Relaxed structures from a DFT study of Cu on Si's site in SiC (P63mc)

They can include metastable forms and reference structures, such as a clean host or a free molecule. Learned potentials proposed many of the starting structures, and made any amorphous part.

A periodic cell (C48CuSi47, charge +1), relaxed in r2SCAN:
96
Lattice="0 0 10.0772 9.2335 5.3309 0 0 10.6619 0" pbc="T T T"
Si 0.006 0.034 0.012
Si 6.157 5.335 0.003
Si 1.548 8.004 0.006
Si 7.691 13.334 0.01
C 1.582 2.748 1.804
C 7.649 8.062 1.84
C 4.594 2.666 1.88
C 3.085 5.349 1.878
C 6.158 5.325 1.892
C 0.004 5.354 1.877
C 1.545 7.997 1.892
C 4.628 8.003 1.886
C 3.074 10.659 1.888
C 6.151 10.664 1.881
C 7.681 13.315 1.895
C 9.217 15.897 1.916
Cu 0.059 1.791 2.515
Si 3.052 1.77 2.515
Si 4.612 4.446 2.521
Si 1.542 4.469 2.502
Si 3.094 7.113 2.527
Si 6.177 7.094 2.531
Si 4.622 9.772 2.522
Si 7.72 9.8 2.525
Si 6.146 12.436 2.529
Si 9.232 12.452 2.527
Si 1.556 9.769 2.556
Si 7.676 15.088 2.555
C 1.533 4.435 4.396
C 4.611 4.436 4.411
C 3.074 7.1 4.414
C 6.143 7.098 4.415
C 1.539 9.756 4.435
C 4.612 9.768 4.414
C 7.692 9.767 4.411
C 3.071 12.43 4.403
C 6.148 12.429 4.414
C 9.23 12.435 4.418
C 7.677 15.079 4.436
C 9.196 7.034 4.494
Si 1.533 2.656 5.002
Si 0 5.327 5.034
Si 3.072 5.322 5.033
Si 6.146 5.32 5.049
Si 4.608 7.992 5.04
Si 7.674 7.986 5.027
Si 3.074 10.657 5.046
Si 6.151 10.654 5.039
Si 4.61 13.32 5.033
Si 1.537 7.983 5.051
Si 7.688 13.31 5.052
Si 9.219 15.947 5.064
C 1.528 2.656 6.907
C 0 5.332 6.918
C 3.076 5.333 6.916
C 6.153 5.328 6.932
C 1.538 7.992 6.938
C 4.613 7.994 6.926
C 7.694 7.991 6.924
C 3.077 10.66 6.93
C 6.155 10.661 6.926
C 4.618 13.322 6.916
C 7.693 13.321 6.939
C 9.231 15.973 6.955
Si 0 3.559 7.535
Si 3.084 3.557 7.53
Si 6.152 8.885 7.546
Si 1.54 6.217 7.556
Si 4.615 6.217 7.556
Si 7.693 6.212 7.558
Si 0 8.875 7.575
Si 3.078 8.884 7.561
Si 1.538 11.545 7.554
Si 4.616 11.549 7.556
Si 7.695 11.547 7.558
Si 6.154 14.212 7.56
C 0.009 3.574 9.426
C 3.094 3.57 9.415
C 4.624 6.226 9.45
C 6.158 8.892 9.443
C 1.547 0.902 9.453
C 6.159 3.559 9.456
C 1.543 6.228 9.45
C 7.697 6.228 9.456
C 0.004 8.892 9.481
C 3.085 8.889 9.456
C 4.619 11.554 9.451
C 7.698 11.558 9.451
Si 1.552 2.694 10.037
Si 7.72 8.011 10.046
Si 4.614 2.671 10.066
Si 0.005 5.345 10.067
Si 3.083 5.34 10.066
Si 4.625 7.998 10.076
Si 3.08 10.665 10.075
Si 6.161 10.67 10.071

A periodic cell (C48CuSi47, charge +1, atomic moments summing to 1.3 μB), relaxed in r2SCAN:
96
Lattice="0 0 10.0772 9.2335 5.3309 0 0 10.6619 0" pbc="T T T"
C 1.624 2.717 1.848
C 7.599 8.029 1.842
C 9.211 15.896 1.841
C 0.004 5.333 1.886
C 3.077 5.338 1.884
C 6.145 5.324 1.885
C 1.53 8.002 1.882
C 4.605 8.002 1.883
C 3.08 10.663 1.885
C 6.154 10.652 1.883
C 4.62 13.322 1.883
C 7.691 13.313 1.884
Cu 0.006 1.778 2.52
Si 4.612 4.439 2.524
Si 7.672 4.434 2.53
Si 1.54 4.459 2.533
Si 3.079 7.113 2.528
Si 6.14 7.089 2.531
Si 1.556 9.784 2.534
Si 4.619 9.769 2.525
Si 7.715 9.783 2.536
Si 3.093 12.429 2.534
Si 6.161 12.435 2.529
Si 9.231 12.442 2.524
C 4.614 4.441 4.413
C 1.541 4.45 4.416
C 0.001 7.108 4.414
C 3.078 7.109 4.413
C 6.151 7.106 4.415
C 1.541 9.773 4.416
C 4.617 9.774 4.415
C 7.695 9.777 4.417
C 3.082 12.438 4.417
C 6.155 12.438 4.414
C 7.689 15.099 4.415
C 0.003 1.781 4.52
Si 1.555 2.678 5.041
Si 4.617 2.666 5.042
Si 0.002 5.334 5.046
Si 3.08 5.334 5.043
Si 6.151 5.328 5.042
Si 1.539 7.994 5.04
Si 4.614 7.998 5.041
Si 7.678 8.004 5.043
Si 3.08 10.662 5.045
Si 6.153 10.663 5.043
Si 7.694 13.322 5.04
Si 9.23 15.976 5.039
C 1.541 2.667 6.933
C 0.001 5.333 6.928
C 3.079 5.332 6.926
C 6.154 5.329 6.924
C 1.541 7.996 6.925
C 4.616 7.997 6.925
C 7.693 7.997 6.933
C 0 10.659 6.93
C 3.078 10.661 6.927
C 6.155 10.664 6.927
C 4.618 13.327 6.925
C 7.693 13.325 6.924
Si -0.001 8.877 7.549
Si 0.002 3.558 7.553
Si 3.083 3.557 7.553
Si 1.541 6.22 7.557
Si 4.617 6.22 7.555
Si 7.69 6.215 7.55
Si 3.079 8.885 7.556
Si 6.151 8.888 7.551
Si 1.542 11.55 7.552
Si 4.616 11.551 7.557
Si 7.695 11.55 7.557
Si 6.156 14.214 7.555
C 0 3.556 9.448
C 3.085 3.558 9.447
C 4.619 6.22 9.45
C 7.691 6.215 9.444
C -0.001 8.874 9.443
C 6.149 8.888 9.446
C 1.54 11.548 9.447
C 1.541 6.22 9.452
C 3.078 8.886 9.451
C 4.617 11.549 9.452
C 7.697 11.547 9.452
C 6.157 14.214 9.45
Si 7.7 7.99 10.05
Si 1.537 2.663 10.055
Si 0.003 5.333 10.074
Si 3.08 5.333 10.073
Si 6.152 5.327 10.073
Si 9.232 5.334 10.05
Si 1.542 7.999 10.071
Si 4.615 7.994 10.073
Si 3.079 10.661 10.073
Si 6.158 10.663 10.072
Si 4.618 13.326 10.072
Si 7.692 13.325 10.074

A periodic cell (C48CuSi47, charge +3), relaxed in r2SCAN:
96
Lattice="0 0 10.0772 9.2335 5.3309 0 0 10.6619 0" pbc="T T T"
C 0.014 10.56 1.848
C 1.603 2.7 1.862
C 4.606 2.664 1.884
C 3.073 5.322 1.883
C 6.149 5.327 1.888
C 1.537 7.99 1.88
C 4.607 8.001 1.882
C 7.608 8.06 1.852
C 3.086 10.655 1.882
C 6.147 10.665 1.879
C 9.232 10.672 1.883
C 7.694 13.317 1.883
Si 4.614 4.44 2.534
Si 7.671 4.44 2.538
Si 1.52 4.476 2.547
Si 0 7.12 2.529
Si 3.082 7.109 2.537
Si 6.14 7.088 2.538
Cu 9.205 7.092 2.498
Si 1.579 9.766 2.537
Si 4.627 9.767 2.528
Si 7.707 9.811 2.537
Si 3.1 12.404 2.548
Si 6.159 12.442 2.537
C 4.616 4.442 4.418
C 1.54 4.453 4.421
C 0.001 7.11 4.416
C 3.079 7.107 4.418
C 6.146 7.107 4.417
C 1.548 9.764 4.416
C 4.618 9.773 4.416
C 7.69 9.788 4.416
C 3.086 12.434 4.422
C 6.155 12.442 4.418
C 7.689 15.098 4.416
C 0.004 1.783 4.488
Si 1.574 2.687 5.032
Si 4.622 2.67 5.049
Si 3.084 5.334 5.049
Si 6.149 5.328 5.049
Si 1.54 7.988 5.046
Si 4.61 8 5.046
Si 7.659 8.023 5.023
Si 0.003 10.621 5.023
Si 3.085 10.656 5.049
Si 6.148 10.669 5.046
Si 9.232 10.672 5.049
Si 7.694 13.321 5.045
C 0.001 0.006 6.922
C 1.535 2.662 6.928
C 0 5.335 6.927
C 3.078 5.332 6.931
C 6.153 5.329 6.928
C 1.542 7.995 6.929
C 4.615 7.994 6.929
C 7.701 7.994 6.921
C 3.082 10.659 6.928
C 6.157 10.665 6.929
C 4.618 13.326 6.931
C 7.693 13.326 6.928
Si 0 3.565 7.541
Si 3.083 3.556 7.547
Si 7.686 6.214 7.544
Si 0 8.874 7.542
Si 6.147 8.89 7.542
Si 1.549 11.544 7.541
Si 6.154 3.553 7.56
Si 1.539 6.22 7.558
Si 4.616 6.218 7.56
Si 3.08 8.884 7.557
Si 4.618 11.549 7.558
Si 7.695 11.552 7.557
C 7.691 6.216 9.446
C 6.149 8.886 9.447
C 9.232 8.891 9.442
C 1.545 11.543 9.441
C 4.618 11.548 9.45
C 9.232 14.207 9.447
C 3.08 3.554 9.46
C 6.154 3.553 9.454
C 1.539 6.22 9.45
C 4.616 6.217 9.454
C 3.079 8.885 9.45
C 7.697 11.55 9.45
Si 0.005 0.008 10.037
Si 1.52 2.652 10.034
Si 7.705 7.994 10.038
Si 0.003 5.342 10.071
Si 3.073 5.335 10.076
Si 6.149 5.326 10.075
Si 1.549 7.997 10.069
Si 4.614 7.99 10.073
Si 3.09 10.657 10.07
Si 6.161 10.669 10.069
Si 4.619 13.319 10.076
Si 7.69 13.326 10.073

A periodic cell (C48CuSi47, charge -2, atomic moments summing to 0.7 μB), relaxed in r2SCAN:
96
Lattice="0 0 10.0772 9.2335 5.3309 0 0 10.6619 0" pbc="T T T"
Si 1.548 2.673 0.036
Si 4.619 2.672 0.005
Si 0 5.319 0.006
Si 3.085 5.33 0.006
Si 6.163 5.335 0.004
Si 9.227 5.329 0.017
Si 1.533 7.995 0.004
Si 4.615 8.004 0.005
Si 7.69 7.994 0.012
Si 3.066 10.669 0.007
Si 6.15 10.657 0.003
Si 7.699 13.323 0.006
C 1.653 2.739 1.846
C 7.588 8.029 1.831
C 9.202 15.88 1.839
C 0.002 5.323 1.89
C 6.152 5.328 1.887
C 3.087 5.354 1.891
C 1.536 7.988 1.89
C 4.597 8.002 1.89
C 3.068 10.669 1.891
C 6.145 10.663 1.889
C 4.638 13.324 1.89
C 7.686 13.306 1.89
Cu 0.009 1.781 2.519
Si 3.059 1.804 2.508
Si 1.553 4.418 2.508
Si 4.616 4.443 2.511
Si 3.075 7.113 2.514
Si 6.165 7.113 2.508
Si 7.696 9.741 2.509
Si 1.508 9.789 2.512
Si 4.604 9.775 2.513
Si 6.156 12.432 2.514
Si 9.228 12.429 2.512
Si 7.703 15.104 2.51
C 3.078 1.781 4.413
C 1.542 4.441 4.414
C 4.617 4.442 4.411
C -0.001 7.104 4.412
C 3.077 7.11 4.411
C 6.156 7.108 4.411
C 1.532 9.775 4.412
C 4.613 9.774 4.412
C 7.695 9.765 4.411
C 6.157 12.435 4.411
C 7.695 15.101 4.412
C 0.005 1.775 4.553
Si 1.515 2.65 5.044
Si 0.003 5.319 5.029
Si 3.074 5.328 5.031
Si 6.162 5.333 5.028
Si 9.23 5.363 5.043
Si 1.538 8.002 5.029
Si 4.621 7.995 5.029
Si 7.724 7.974 5.041
Si 3.069 10.669 5.029
Si 6.161 10.656 5.028
Si 4.613 13.324 5.03
Si 7.696 13.33 5.03
C 1.558 2.676 6.948
C 0.002 5.328 6.923
C 3.083 5.335 6.921
C 6.156 5.33 6.921
C 1.54 7.992 6.92
C 4.613 7.999 6.92
C 7.681 8.004 6.944
C 0.001 10.643 6.945
C 3.076 10.664 6.924
C 6.154 10.663 6.919
C 4.623 13.328 6.92
C 7.696 13.321 6.921
Si 1.535 0.894 7.568
Si 0.004 3.547 7.566
Si 3.088 3.559 7.564
Si 1.542 6.217 7.556
Si 4.62 6.223 7.556
Si 7.699 6.22 7.561
Si 0.001 8.878 7.561
Si 3.075 8.887 7.555
Si 6.152 8.888 7.559
Si 7.696 11.546 7.556
Si 4.616 11.553 7.555
Si 6.161 14.215 7.556
C 3.099 3.566 9.438
C 7.693 6.219 9.447
C 0.001 8.868 9.439
C 6.141 8.894 9.436
C 1.537 0.893 9.457
C 0.002 3.552 9.454
C 1.542 6.215 9.452
C 4.622 6.226 9.45
C 3.072 8.887 9.451
C 7.694 11.544 9.451
C 4.614 11.555 9.451
C 6.164 14.217 9.45

A periodic cell (C48CuSi47, atomic moments summing to 1.9 μB), relaxed in r2SCAN:
96
Lattice="0 0 10.0772 9.2335 5.3309 0 0 10.6619 0" pbc="T T T"
Si 0.002 5.329 -0.001
Si 6.155 5.33 0
Si 4.612 7.998 -0.001
Si 3.077 10.664 -0.001
Si 4.618 13.327 -0.001
Si 7.694 13.322 -0.001
C 1.631 2.719 1.85
C 7.596 8.054 1.849
C 0.001 10.549 1.849
C -0.001 5.333 1.887
C 3.082 5.336 1.886
C 6.153 5.329 1.889
C 1.54 7.987 1.886
C 4.604 8 1.886
C 3.079 10.66 1.887
C 6.147 10.668 1.885
C 4.622 13.328 1.886
C 7.691 13.315 1.887
Si 4.615 4.441 2.519
Si 7.686 4.437 2.523
Si 1.536 4.453 2.524
Si 3.077 7.108 2.521
Si 6.147 7.103 2.523
Cu 9.23 7.106 2.515
Si 1.549 9.768 2.524
Si 4.615 9.772 2.518
Si 7.695 9.784 2.524
Si 3.085 12.431 2.525
Si 6.155 12.438 2.521
Si 9.231 12.439 2.519
C 1.54 4.447 4.415
C 4.616 4.442 4.413
C -0.001 7.108 4.413
C 3.076 7.109 4.413
C 6.149 7.106 4.414
C 1.541 9.771 4.415
C 4.616 9.773 4.413
C 7.693 9.776 4.415
C 3.083 12.438 4.415
C 6.156 12.437 4.413
C 7.691 15.1 4.415
C 9.232 7.107 4.526
Si 1.549 2.671 5.036
Si 0 5.332 5.039
Si 3.08 5.333 5.037
Si 6.155 5.33 5.04
Si 1.539 7.996 5.038
Si 4.614 7.997 5.038
Si 7.683 8.001 5.038
Si -0.001 10.649 5.039
Si 3.079 10.661 5.039
Si 6.155 10.661 5.037
Si 4.621 13.327 5.037
Si 7.694 13.325 5.038
C 1.545 2.668 6.932
C 0.001 5.33 6.925
C 3.079 5.333 6.924
C 6.155 5.33 6.926
C 1.538 7.995 6.925
C 4.613 7.997 6.925
C 7.69 7.998 6.934
C 0 10.657 6.934
C 3.078 10.663 6.926
C 6.155 10.662 6.924
C 4.62 13.327 6.924
C 7.694 13.323 6.925
Si 1.541 0.889 7.556
Si 0.002 3.554 7.556
Si 3.085 3.557 7.554
Si 1.541 6.219 7.556
Si 4.618 6.221 7.557
Si 7.693 6.218 7.557
Si 0 8.879 7.555
Si 3.076 8.886 7.556
Si 6.15 8.886 7.555
Si 7.695 11.547 7.556
Si 4.618 11.551 7.556
Si 6.158 14.215 7.557
C 1.54 0.889 9.449
C 0.001 3.554 9.449
C 3.088 3.559 9.445
C 0 8.876 9.446
C 6.147 8.889 9.445
C 1.54 6.218 9.451
C 4.619 6.222 9.452
C 7.694 6.219 9.451
C 3.075 8.888 9.451
C 7.696 11.546 9.451
C 4.617 11.552 9.451
C 6.159 14.215 9.452
Si 0.001 0 10.066
Si 1.539 2.665 10.064
Si 3.078 5.332 10.076
Si 1.539 7.995 10.076
Si 7.694 7.997 10.066
Si 6.154 10.663 10.075

A periodic cell (C48CuSi47, charge +2, atomic moments summing to 0.6 μB), relaxed in r2SCAN:
96
Lattice="0 0 10.0772 9.2335 5.3309 0 0 10.6619 0" pbc="T T T"
C 1.618 2.712 1.834
C 0 5.339 1.884
C 3.076 5.331 1.88
C 6.149 5.327 1.888
C 1.535 7.997 1.882
C 4.606 8.002 1.884
C 7.603 8.048 1.86
C 3.084 10.659 1.883
C 6.152 10.66 1.882
C 4.616 13.325 1.879
C 7.694 13.317 1.885
C 9.232 15.892 1.862
Cu 0.012 1.785 2.505
Si 4.614 4.441 2.529
Si 7.671 4.437 2.541
Si 1.533 4.468 2.53
Si 3.081 7.11 2.534
Si 6.139 7.089 2.54
Si 1.572 9.775 2.542
Si 4.624 9.768 2.529
Si 7.713 9.8 2.541
Si 3.098 12.42 2.531
Si 6.16 12.44 2.534
Si 9.232 12.447 2.528
C 1.537 4.449 4.412
C 4.613 4.44 4.415
C 3.074 7.106 4.417
C 6.14 7.103 4.42
C 1.542 9.766 4.421
C 4.614 9.772 4.417
C 7.69 9.779 4.42
C 3.081 12.435 4.412
C 6.152 12.436 4.417
C 9.231 12.437 4.417
C 7.683 15.092 4.42
C 9.211 7.094 4.499
Si 1.559 2.678 5.019
Si 4.618 2.666 5.042
Si 3.08 5.332 5.043
Si 6.146 5.325 5.049
Si 1.535 7.989 5.046
Si 4.607 7.998 5.046
Si 7.659 8.008 5.034
Si 3.08 10.659 5.046
Si 6.148 10.662 5.047
Si 9.232 10.665 5.047
Si 7.691 13.317 5.046
Si 9.225 15.956 5.034
C 1.532 2.661 6.919
C 0 5.333 6.927
C 3.078 5.333 6.925
C 6.153 5.328 6.929
C 1.54 7.994 6.93
C 4.613 7.996 6.93
C 7.694 7.995 6.929
C -0.001 10.66 6.929
C 3.079 10.661 6.927
C 6.154 10.663 6.931
C 4.618 13.326 6.924
C 7.692 13.322 6.93
Si 0 3.561 7.544
Si 3.086 3.558 7.542
Si 7.689 6.214 7.548
Si 6.149 8.888 7.548
Si 1.544 11.546 7.544
Si 9.232 14.207 7.548
Si 1.54 6.219 7.557
Si 4.617 6.219 7.557
Si 3.078 8.884 7.557
Si 7.695 11.549 7.558
Si 4.616 11.551 7.556
Si 6.155 14.214 7.557
C 0.004 3.56 9.442
C 3.086 3.559 9.44
C 7.694 6.218 9.448
C 1.547 11.55 9.442
C 6.159 3.555 9.451
C 1.541 6.221 9.451
C 4.621 6.22 9.451
C 0.002 8.88 9.453
C 3.082 8.888 9.451
C 6.154 8.888 9.453
C 4.619 11.55 9.45
C 7.699 11.55 9.452
Si 0.008 0.016 10.048
Si 1.542 2.667 10.036
Si 7.713 7.993 10.048
Si 0.005 5.34 10.071
Si 3.08 5.337 10.069
Si 6.153 5.327 10.075
Si 1.549 7.999 10.072
Si 4.617 7.992 10.074
Si 3.087 10.66 10.071
Si 6.162 10.669 10.072
Si 4.622 13.326 10.068
Si 7.691 13.328 10.076

A periodic cell (C92CuSi91, charge -3), relaxed in r2SCAN:
184
Lattice="1.5389 7.9964 10.0772 10.7724 7.9964 0 -9.2335 10.6619 0" pbc="T T T"
Si -1.539 2.664 0.047
Si 1.538 2.664 0.048
Si -3.078 5.322 0.009
Si 0 5.315 0.013
Si 3.08 5.322 0.009
Si 6.159 5.333 0.007
Si -4.622 7.998 0.005
Si -1.541 7.988 0.008
Si 1.538 7.987 0.008
Si 4.622 7.997 0.005
Si 7.707 8.001 0.011
Si -6.168 10.669 0.012
Si -3.083 10.662 0.005
Si -0.003 10.658 0.003
Si 3.075 10.661 0.004
Si 6.162 10.665 0.007
Si -4.624 13.332 0.012
Si -1.539 13.327 0.004
Si 1.54 13.328 0.002
Si 4.619 13.325 0.006
Si 0.008 15.993 0.008
Si 3.072 15.996 0.011
Si 1.539 18.656 0.047
C 1.663 2.737 1.843
C 9.109 10.732 1.842
C 1.539 18.514 1.843
C 0 5.329 1.892
C 3.088 5.356 1.894
C -4.621 8.004 1.893
C -1.54 7.995 1.895
C 1.539 7.995 1.895
C 4.621 8.004 1.893
C 7.697 7.995 1.89
C -6.16 10.664 1.892
C -3.081 10.656 1.894
C -0.004 10.659 1.893
C 3.067 10.659 1.893
C 6.132 10.656 1.892
C -4.591 13.321 1.897
C -1.535 13.316 1.894
C 1.543 13.323 1.893
C 4.624 13.316 1.894
C 7.686 13.353 1.894
C -3.077 15.994 1.894
C -0.016 15.969 1.895
C 3.095 15.971 1.896
Si -1.541 4.402 2.508
Si 1.542 4.403 2.508
Si -3.086 7.11 2.52
Si 0 7.09 2.52
Si 3.087 7.109 2.52
Si 6.17 7.115 2.518
Si -4.637 9.781 2.518
Si -1.544 9.769 2.521
Si 1.534 9.769 2.521
Si 4.616 9.778 2.519
Si 7.728 9.791 2.507
Cu 10.771 9.773 2.518
Si -3.075 12.437 2.519
Si 0.003 12.438 2.519
Si 3.081 12.437 2.519
Si 6.168 12.43 2.516
Si -6.191 12.46 2.51
Si -4.621 15.1 2.515
Si -1.539 15.098 2.518
Si 1.539 15.111 2.516
Si 4.616 15.097 2.518
Si 0.035 17.785 2.508
Si 3.042 17.787 2.51
C 1.541 4.439 4.414
C 0 7.105 4.416
C 3.08 7.108 4.417
C -4.622 9.773 4.415
C -1.541 9.771 4.416
C 1.537 9.771 4.416
C 4.615 9.774 4.417
C 7.696 9.774 4.413
C -6.157 12.441 4.416
C -3.077 12.436 4.417
C 0.001 12.437 4.416
C 3.078 12.436 4.416
C 6.157 12.436 4.415
C 9.23 12.435 4.414
C -4.615 15.102 4.414
C -1.54 15.102 4.416
C 1.539 15.102 4.417
C 4.617 15.101 4.416
C 7.692 15.105 4.418
C -3.077 17.77 4.417
C 0.002 17.767 4.416
C 3.074 17.767 4.417
C 1.538 20.434 4.564
Si -0.001 5.312 5.028
Si -1.538 7.991 5.04
Si 1.539 7.991 5.042
Si 4.618 7.996 5.04
Si 9.266 10.641 5.034
Si -3.085 10.659 5.036
Si -0.001 10.659 5.044
Si 3.079 10.659 5.043
Si 6.169 10.655 5.034
Si -4.629 13.322 5.034
Si -1.541 13.328 5.037
Si 1.54 13.329 5.04
Si 4.621 13.326 5.036
Si 7.704 13.318 5.035
Si -6.163 15.983 5.033
Si -3.08 15.993 5.036
Si 0.001 16.004 5.035
Si 3.075 16.003 5.035
Si 6.153 15.993 5.038
Si -1.526 18.665 5.029
Si 1.537 18.696 5.035
Si 4.6 18.666 5.029
Si 3.044 21.304 5.034
C 1.539 7.994 6.926
C -3.082 10.658 6.922
C -0.002 10.661 6.926
C 3.077 10.661 6.927
C 6.157 10.661 6.924
C -4.613 13.326 6.929
C -1.538 13.328 6.922
C 1.539 13.324 6.928
C 4.618 13.328 6.922
C 7.693 13.328 6.93
C 10.77 13.323 6.921
C -6.15 15.991 6.923
C -3.078 15.992 6.929
C 0 15.987 6.931
C 3.077 15.987 6.931
C 6.154 15.993 6.929
C 9.235 15.992 6.927
C -4.616 18.659 6.928
C -1.539 18.657 6.929
C 4.613 18.657 6.929
C 1.537 18.636 6.953
C -0.017 21.332 6.951
C 3.095 21.333 6.951
Si 0.003 8.884 7.575
Si 3.076 8.884 7.574
Si 1.539 11.546 7.575
Si 4.622 11.549 7.56
Si 7.694 11.55 7.57
Si -1.545 11.551 7.56
Si -3.078 14.214 7.561
Si 0 14.212 7.563
Si 3.079 14.212 7.562
Si 6.157 14.215 7.561
Si 9.237 14.212 7.561
Si -7.695 16.871 7.558
Si -4.619 16.882 7.562
Si -1.537 16.882 7.559
Si 1.538 16.878 7.569
Si 4.613 16.882 7.559
Si 7.696 16.88 7.562
Si -3.076 19.548 7.562
Si 0.004 19.55 7.558
Si 3.07 19.55 7.558
Si 6.151 19.545 7.559
Si 1.539 22.206 7.559
Si 4.618 22.212 7.569
C -1.55 11.556 9.43
C 4.626 11.556 9.431
C 3.079 24.863 9.43
C 3.077 8.885 9.453
C 1.538 11.549 9.453
C -3.078 14.218 9.454
C 0 14.212 9.456
C 3.079 14.211 9.455
C 6.157 14.219 9.455
C 9.235 14.215 9.455
C -4.618 16.883 9.455
C -1.539 16.879 9.456
C 1.538 16.871 9.466
C 4.615 16.879 9.457
C 7.696 16.882 9.454
C 10.774 16.881 9.453
C -3.079 19.548 9.457
C -0.003 19.543 9.46
C 3.075 19.543 9.46
C 6.152 19.544 9.454
C -1.542 22.215 9.465
C 1.538 22.209 9.458
C 4.625 22.211 9.464

A periodic cell (C92CuSi91, charge -1, atomic moments summing to 1.3 μB), relaxed in r2SCAN:
184
Lattice="1.5389 7.9964 10.0772 10.7724 7.9964 0 -9.2335 10.6619 0" pbc="T T T"
Si -1.548 2.656 0.004
Si 1.537 2.666 0.033
Si -3.08 5.327 0.001
Si 0 5.323 0.008
Si 3.081 5.332 0.007
Si 6.158 5.331 0.001
Si -4.622 7.997 0.002
Si -1.542 7.992 0.003
Si 1.537 7.992 0.004
Si 4.616 7.998 0.002
Si 7.693 7.995 0.001
Si 10.759 7.991 0.007
Si -6.164 10.667 0.009
Si -3.082 10.66 0.004
Si -0.004 10.659 0.003
Si 3.073 10.66 0.004
Si 6.151 10.662 0.003
Si -4.615 13.328 0.009
Si -1.539 13.324 0.003
Si 1.539 13.326 0.002
Si 4.615 13.327 0.004
Si -0.001 15.988 0.003
Si 3.074 15.994 0.003
C 9.119 10.687 1.843
C 1.501 18.543 1.844
C 1.658 2.737 1.885
C 0.005 5.326 1.893
C 3.093 5.356 1.893
C -4.621 7.997 1.889
C -1.54 7.992 1.891
C 1.539 7.995 1.892
C 4.615 8.004 1.89
C 7.68 7.987 1.885
C -6.16 10.669 1.894
C -3.08 10.658 1.893
C -0.004 10.658 1.892
C 3.067 10.66 1.893
C 6.13 10.661 1.89
C -4.588 13.327 1.895
C -1.534 13.318 1.892
C 1.54 13.323 1.891
C 4.615 13.324 1.891
C 7.69 13.331 1.888
C -3.076 15.992 1.889
C -0.016 15.97 1.891
C 3.077 15.988 1.891
Si -1.532 4.418 2.515
Si 1.558 4.441 2.526
Si -3.082 7.106 2.518
Si 0 7.098 2.519
Si 3.085 7.114 2.521
Si 6.153 7.108 2.518
Si -4.628 9.776 2.518
Si -1.544 9.768 2.52
Si 1.533 9.77 2.522
Si 4.609 9.775 2.521
Si 7.686 9.767 2.511
Cu 10.792 9.776 2.496
Si -3.07 12.436 2.52
Si 0.001 12.436 2.521
Si 3.076 12.437 2.522
Si 6.156 12.434 2.519
Si -6.149 12.457 2.527
Si -4.613 15.105 2.519
Si -1.543 15.095 2.519
Si 1.534 15.104 2.52
Si 4.613 15.103 2.519
Si -0.009 17.763 2.511
Si 3.058 17.787 2.517
C 1.547 4.452 4.422
C 0 7.107 4.414
C 3.078 7.112 4.416
C -4.618 9.773 4.414
C -1.539 9.772 4.415
C 1.538 9.773 4.416
C 4.614 9.774 4.417
C 7.692 9.771 4.411
C -6.144 12.441 4.423
C -3.073 12.437 4.416
C 0.001 12.438 4.417
C 3.077 12.437 4.418
C 6.156 12.437 4.415
C 9.233 12.438 4.411
C -4.616 15.104 4.416
C -1.541 15.103 4.415
C 1.538 15.104 4.418
C 4.616 15.104 4.414
C 7.693 15.104 4.412
C -3.082 17.77 4.416
C -0.004 17.768 4.413
C 3.077 17.77 4.415
C 1.562 20.449 4.529
Si 0.001 5.325 5.034
Si -1.54 7.993 5.037
Si 1.538 7.995 5.041
Si 4.615 7.998 5.042
Si -3.08 10.66 5.037
Si 0 10.661 5.042
Si 3.077 10.661 5.045
Si 6.16 10.659 5.037
Si 9.239 10.658 5.029
Si -4.615 13.326 5.04
Si -1.539 13.329 5.039
Si 1.539 13.328 5.041
Si 4.618 13.327 5.038
Si 7.698 13.324 5.035
Si -6.154 15.994 5.04
Si -3.08 15.993 5.038
Si -0.002 15.997 5.037
Si 3.077 15.998 5.036
Si 6.155 15.993 5.037
Si -1.538 18.66 5.034
Si 1.538 18.666 5.029
Si 4.613 18.663 5.036
Si 3.087 21.33 5.043
C 1.538 7.996 6.927
C -3.08 10.66 6.923
C -0.002 10.662 6.928
C 3.078 10.663 6.932
C 6.156 10.661 6.926
C -4.613 13.328 6.931
C -1.538 13.329 6.926
C 1.54 13.327 6.93
C 4.618 13.327 6.926
C 7.694 13.326 6.926
C 10.771 13.325 6.923
C -6.151 15.994 6.928
C -3.079 15.993 6.929
C -0.001 15.992 6.929
C 3.077 15.992 6.928
C 6.154 15.993 6.926
C 9.231 15.991 6.923
C -4.617 18.66 6.93
C -1.541 18.657 6.928
C 1.537 18.654 6.935
C 4.615 18.658 6.928
C -0.004 21.324 6.935
C 3.091 21.331 6.945
Si -0.004 8.882 7.559
Si 3.076 8.886 7.57
Si 1.539 11.549 7.569
Si -1.544 11.551 7.556
Si 4.62 11.55 7.562
Si 7.694 11.55 7.561
Si -3.077 14.215 7.559
Si 0 14.215 7.56
Si 3.08 14.215 7.56
Si 6.157 14.215 7.558
Si 9.235 14.213 7.556
Si -7.696 16.876 7.555
Si -4.619 16.884 7.562
Si -1.541 16.881 7.559
Si 1.538 16.88 7.561
Si 4.616 16.882 7.559
Si 7.694 16.881 7.558
Si -3.079 19.548 7.562
Si -0.002 19.546 7.559
Si 3.077 19.55 7.559
Si 6.155 19.546 7.559
Si 1.541 22.21 7.558
Si 4.622 22.216 7.566
C -1.552 11.554 9.439
C 4.623 11.554 9.45
C 10.763 16.876 9.443
C 3.076 24.865 9.438
C 3.072 8.886 9.46
C 1.536 11.546 9.459
C -3.08 14.216 9.454
C 0 14.213 9.455
C 3.078 14.214 9.455
C 6.159 14.218 9.452
C 9.234 14.214 9.45
C -4.619 16.884 9.456
C -1.541 16.88 9.455
C 1.537 16.877 9.457
C 4.614 16.88 9.454
C 7.691 16.882 9.451
C -3.08 19.547 9.457
C -0.003 19.543 9.457
C 3.074 19.543 9.457
C 6.149 19.547 9.454
C -1.537 22.213 9.456
C 1.538 22.207 9.454
C 4.619 22.212 9.459
